Relaxed structures: Fm-3m ZrO2(110) on P-3m1 SrMg2As2(10-11)

4 cells of ZrO2(110) on 2 of SrMg2As2(10-11), with [1-11] along [2-1-1-3]; the film is strained by +4.7% and −4.2% in the plane and +0.6% along its normal. The learned potential PET-MAD placed the film on the substrate, for up to three pairs of terminations. DFT then relaxed up to 6 Å on each side of the interface, with the rest of the substrate held and the rest of the film rigid, and the same atoms of each slab alone.

The strained slab of Fm-3m ZrO2(110) alone (88 O and 44 Zr atoms), relaxed in r2SCAN+rVV10:
132
Lattice="2.201 8.3142 0 -8.804 0 0 0 0 32" pbc="T T F"
O -7.19 1.424 6.681
O -4.438 3.501 6.682
O -1.687 5.58 6.681
O 1.065 7.659 6.682
O -2.887 1.526 6.767
O -0.136 3.604 6.767
O -6.189 5.683 6.767
O -3.437 7.761 6.767
Zr -5.09 1.528 7.079
Zr -2.338 3.607 7.079
Zr 0.412 5.686 7.079
Zr -5.64 7.765 7.079
Zr -2.014 0.448 8.301
Zr -8.067 2.527 8.301
Zr -5.316 4.605 8.301
Zr -2.565 6.684 8.301
O 0.086 0.552 8.564
O -5.967 2.63 8.564
O -3.216 4.709 8.565
O -0.464 6.787 8.565
O -4.267 0.523 8.665
O -1.516 2.602 8.665
O 1.235 4.68 8.665
O -4.818 6.759 8.665
O -2.268 0.761 10.474
O 0.483 2.84 10.474
O -5.569 4.919 10.474
O -2.818 6.997 10.474
O -6.653 0.757 10.599
O -3.902 2.836 10.598
O -1.151 4.914 10.599
O 1.601 6.993 10.599
Zr -4.628 0.941 10.695
Zr -1.877 3.02 10.695
Zr 0.875 5.098 10.695
Zr -5.178 7.177 10.695
Zr -7.673 2.035 12.385
O -5.469 2.018 12.386
O -1.073 2.053 12.386
O -7.126 4.132 12.386
Zr -4.922 4.114 12.385
O -2.718 4.096 12.386
O -4.374 6.21 12.386
Zr -2.171 6.192 12.385
O 0.034 6.175 12.386
O -6.019 8.253 12.386
O -1.623 8.289 12.386
Zr 0.581 8.271 12.385
O -6.851 1.014 14.193
Zr -4.647 0.996 14.192
O -2.442 0.978 14.193
O -4.099 3.093 14.193
Zr -1.896 3.074 14.192
O 0.309 3.057 14.193
O -5.744 5.135 14.193
O -1.348 5.171 14.193
Zr 0.856 5.153 14.192
Zr -5.197 7.231 14.192
O -2.993 7.214 14.193
O 1.403 7.25 14.193
Zr -7.673 2.035 15.999
O -5.469 2.018 16
O -1.073 2.053 16
O -7.126 4.132 16
Zr -4.922 4.114 15.999
O -2.718 4.096 16
O -4.374 6.21 16
Zr -2.171 6.192 15.999
O 0.034 6.175 16
O -6.019 8.253 16
O -1.623 8.289 16
Zr 0.581 8.271 15.999
O -6.851 1.014 17.807
Zr -4.647 0.996 17.806
O -2.442 0.978 17.807
O -4.099 3.093 17.807
Zr -1.896 3.074 17.806
O 0.309 3.057 17.807
O -5.744 5.135 17.807
O -1.348 5.171 17.807
Zr 0.856 5.153 17.806
Zr -5.197 7.231 17.806
O -2.993 7.214 17.807
O 1.403 7.25 17.807
Zr -7.673 2.035 19.613
O -5.469 2.018 19.614
O -1.073 2.053 19.614
O -7.126 4.132 19.614
Zr -4.922 4.114 19.613
O -2.718 4.096 19.614
O -4.374 6.21 19.614
Zr -2.171 6.192 19.613
O 0.034 6.175 19.614
O -6.019 8.253 19.614
O -1.623 8.289 19.614
Zr 0.581 8.271 19.613
Zr -4.635 0.943 21.295
Zr -1.884 3.022 21.295
Zr 0.868 5.1 21.295
Zr -5.185 7.179 21.295
O -6.659 0.765 21.393
O -3.907 2.843 21.393
O -1.156 4.922 21.393
O 1.595 7 21.393
O -2.27 0.775 21.53
O 0.481 2.853 21.53
O -5.572 4.932 21.53
O -2.82 7.01 21.53
O -4.288 0.554 23.328
O -1.537 2.632 23.328
O 1.214 4.711 23.328
O -4.838 6.789 23.328
O 0.067 0.585 23.452
O -5.986 2.663 23.452
O -3.235 4.742 23.452
O -0.484 6.821 23.452
Zr -2.025 0.47 23.707
Zr -8.078 2.548 23.707
Zr -5.326 4.627 23.707
Zr -2.575 6.705 23.707
Zr -5.096 1.542 24.923
Zr -2.345 3.621 24.923
Zr 0.406 5.699 24.923
Zr -5.646 7.778 24.923
O -2.895 1.538 25.246
O -0.144 3.616 25.246
O -6.197 5.695 25.246
O -3.446 7.773 25.246
O -7.187 1.429 25.329
O -4.435 3.508 25.329
O -1.684 5.586 25.329
O 1.067 7.665 25.329
